Relaxed structures: Fm-3m Pd(111) on R3m KNO3(11-20)

12 cells of Pd(111) on 3 of KNO3(11-20), with [01-1] along [0001]; the film is strained by −0.4% and −1.4% in the plane and +1.0% along its normal. The learned potential PET-MAD placed the film on the substrate, for up to three pairs of terminations. DFT then relaxed up to 6 Å on each side of the interface, with the rest of the substrate held and the rest of the film rigid, and the same atoms of each slab alone.

The strained slab of Fm-3m Pd(111) alone (Pd72), relaxed in r2SCAN+rVV10:
72
Lattice="5.4225 6.1993 0 -7.0873 6.1993 0 0 0 25.6" pbc="T T F"
Pd 0.683 2.135 7.154
Pd -1.992 2.653 7.154
Pd 2.491 4.202 7.157
Pd -0.184 4.719 7.155
Pd -2.862 5.236 7.155
Pd -5.537 5.752 7.156
Pd 4.298 6.268 7.155
Pd 1.623 6.785 7.155
Pd -1.054 7.302 7.158
Pd -3.728 7.818 7.155
Pd 0.755 9.368 7.153
Pd -1.921 9.884 7.159
Pd 0.357 0.591 9.432
Pd 2.164 2.659 9.431
Pd -0.511 3.174 9.43
Pd -3.188 3.688 9.432
Pd 3.973 4.726 9.432
Pd 1.296 5.242 9.431
Pd -1.38 5.755 9.432
Pd -4.054 6.273 9.43
Pd 3.104 7.307 9.431
Pd 0.425 7.824 9.432
Pd -2.251 8.339 9.434
Pd -0.441 10.406 9.432
Pd -0.836 1.632 11.675
Pd 0.971 3.698 11.676
Pd -1.704 4.212 11.676
Pd -4.379 4.731 11.676
Pd 2.78 5.764 11.677
Pd 0.104 6.281 11.677
Pd -2.57 6.797 11.677
Pd -5.245 7.315 11.675
Pd 1.91 8.346 11.675
Pd -0.764 8.863 11.678
Pd -3.439 9.382 11.677
Pd -1.631 11.448 11.677
Pd 0.652 2.155 13.923
Pd -2.024 2.672 13.923
Pd 2.459 4.222 13.923
Pd -0.216 4.738 13.923
Pd -2.892 5.255 13.923
Pd -5.567 5.772 13.923
Pd 4.267 6.288 13.923
Pd 1.591 6.805 13.923
Pd -1.084 7.321 13.923
Pd -3.76 7.838 13.923
Pd 0.723 9.388 13.923
Pd -1.952 9.904 13.923
Pd 0.332 0.609 16.171
Pd 2.14 2.675 16.171
Pd -0.536 3.192 16.171
Pd -3.211 3.709 16.171
Pd 3.947 4.742 16.171
Pd 1.272 5.258 16.171
Pd -1.404 5.775 16.171
Pd -4.079 6.292 16.171
Pd 3.079 7.325 16.171
Pd 0.404 7.841 16.171
Pd -2.272 8.358 16.171
Pd -0.464 10.424 16.171
Pd -0.849 1.647 18.447
Pd 0.958 3.713 18.447
Pd -1.717 4.23 18.447
Pd -4.393 4.746 18.447
Pd 2.766 5.779 18.447
Pd 0.09 6.296 18.447
Pd -2.585 6.813 18.447
Pd -5.261 7.329 18.447
Pd 1.898 8.363 18.447
Pd -0.778 8.879 18.447
Pd -3.453 9.396 18.447
Pd -1.646 11.462 18.447
